Relaxed structures: P21/m HfS3(001) on Pbam Pb3O4(100)

2 cells of HfS3(001) on 1 of Pb3O4(100), with [010] along [001]; the film is strained by −3.0% and −4.2% in the plane and +2.6% along its normal. The learned potential PET-MAD placed the film on the substrate, for up to three pairs of terminations. DFT then relaxed up to 6 Å on each side of the interface, with the rest of the substrate held and the rest of the film rigid, and the same atoms of each slab alone.

The interface (12 Hf, 28 O, 21 Pb and 36 S atoms), relaxed in r2SCAN+rVV10:
97
Lattice="3.439 0 0 0 9.8833 0 0 0 64" pbc="T T F"
O 1.724 1.006 7.326
O 0.002 8.006 7.357
Pb 0.003 0.054 8.243
Pb 1.721 6.942 8.338
Pb 1.721 3.101 8.376
O 0.003 1.98 9.377
O 1.72 8.987 9.42
O 1.72 4.048 10.619
O 3.436 6.847 10.707
Pb 1.723 1.833 11.703
Pb 0 4.949 11.734
Pb 1.717 8.053 11.737
O 0 3.029 12.736
O 1.72 5.833 12.834
O 1.72 0.891 14.022
O 0 7.971 14.119
Pb 0 0 15.13
Pb 1.72 3.094 15.077
Pb 1.72 6.789 15.183
O 0 1.912 16.14
O 1.72 8.992 16.238
O 1.72 4.051 17.426
O 0 6.854 17.523
Pb 1.72 1.848 18.481
Pb 0 4.942 18.534
Pb 1.72 8.036 18.587
O 0 3.029 19.544
O 1.72 5.833 19.642
O 1.72 0.891 20.83
O 0 7.971 20.927
Pb 0 0 21.938
Pb 1.72 3.094 21.885
Pb 1.72 6.789 21.991
O 0 1.912 22.949
O 1.72 8.992 23.046
O 1.72 4.051 24.234
O 0 6.854 24.331
Pb 1.72 1.837 25.252
Pb 0 4.938 25.346
Pb 1.719 8.024 25.388
O 0 3.024 26.337
O 1.721 5.827 26.458
O 1.721 0.901 27.562
O 0.006 7.893 27.706
Pb 1.72 2.978 28.616
Pb 0.005 9.856 28.731
Pb 1.726 6.824 28.776
O 0 1.902 29.595
O 1.727 8.942 29.708
S 0.076 5.059 32.3
S 0.071 0.124 32.364
S 0.071 7.929 32.403
S 0.081 2.976 32.457
Hf 1.798 4.068 33.98
Hf 1.791 8.995 33.973
S 1.795 1.59 34.914
S 1.794 6.528 34.909
S 0.077 4.062 35.882
S 0.073 9.001 35.883
Hf 0.075 1.588 36.815
Hf 0.075 6.53 36.815
S 1.8 0.555 38.42
S 1.79 2.632 38.408
S 1.8 5.497 38.42
S 1.79 7.574 38.408
S 0.071 1.297 41.539
S 0.079 4.164 41.54
S 0.071 6.239 41.539
S 0.079 9.105 41.54
Hf 1.795 0.262 43.139
Hf 1.795 5.203 43.139
S 1.795 2.732 44.066
S 1.795 7.674 44.066
S 0.075 0.261 45.039
S 0.075 5.202 45.039
Hf 0.075 2.731 45.966
Hf 0.075 7.673 45.966
S 1.8 1.698 47.571
S 1.79 3.775 47.558
S 1.8 6.64 47.571
S 1.79 8.717 47.558
S 0.079 0.365 50.691
S 0.071 2.44 50.689
S 0.079 5.307 50.691
S 0.071 7.382 50.689
Hf 1.795 1.405 52.29
Hf 1.795 6.346 52.29
S 1.794 3.874 53.208
S 1.794 8.816 53.208
S 0.074 1.405 54.181
S 0.074 6.346 54.181
Hf 0.073 3.876 55.101
Hf 0.073 8.818 55.101
S 1.798 2.839 56.704
S 1.789 4.916 56.695
S 1.798 7.781 56.704
S 1.789 9.858 56.695

The strained slab of P21/m HfS3(001) alone (12 Hf and 36 S atoms), relaxed in r2SCAN+rVV10:
48
Lattice="3.439 0 0 0 9.8833 0 0 0 38.4" pbc="T T F"
S 0.078 0.175 7.034
S 0.084 3.031 7.029
S 0.078 5.116 7.034
S 0.084 7.974 7.029
Hf 1.8 4.072 8.627
Hf 1.8 9.013 8.627
S 1.8 1.601 9.561
S 1.801 6.543 9.561
S 0.081 4.071 10.531
S 0.081 9.012 10.531
Hf 0.081 1.6 11.464
Hf 0.081 6.541 11.464
S 1.806 0.567 13.069
S 1.795 2.644 13.056
S 1.806 5.509 13.069
S 1.795 7.586 13.056
S 0.077 1.309 16.187
S 0.085 4.175 16.189
S 0.077 6.25 16.187
S 0.085 9.117 16.189
Hf 1.801 0.273 17.788
Hf 1.801 5.215 17.788
S 1.8 2.744 18.715
S 1.8 7.686 18.715
S 0.081 0.272 19.688
S 0.081 5.214 19.688
Hf 0.081 2.743 20.614
Hf 0.081 7.684 20.614
S 1.806 1.71 22.22
S 1.795 3.787 22.207
S 1.806 6.652 22.22
S 1.795 8.729 22.207
S 0.085 0.377 25.34
S 0.077 2.452 25.338
S 0.085 5.318 25.34
S 0.077 7.393 25.338
Hf 1.801 1.416 26.939
Hf 1.801 6.358 26.939
S 1.799 3.886 27.857
S 1.799 8.828 27.857
S 0.08 1.416 28.829
S 0.08 6.358 28.829
Hf 0.079 3.888 29.75
Hf 0.079 8.829 29.75
S 1.795 4.928 31.343
S 1.795 9.869 31.343
S 1.804 2.851 31.353
S 1.804 7.792 31.353
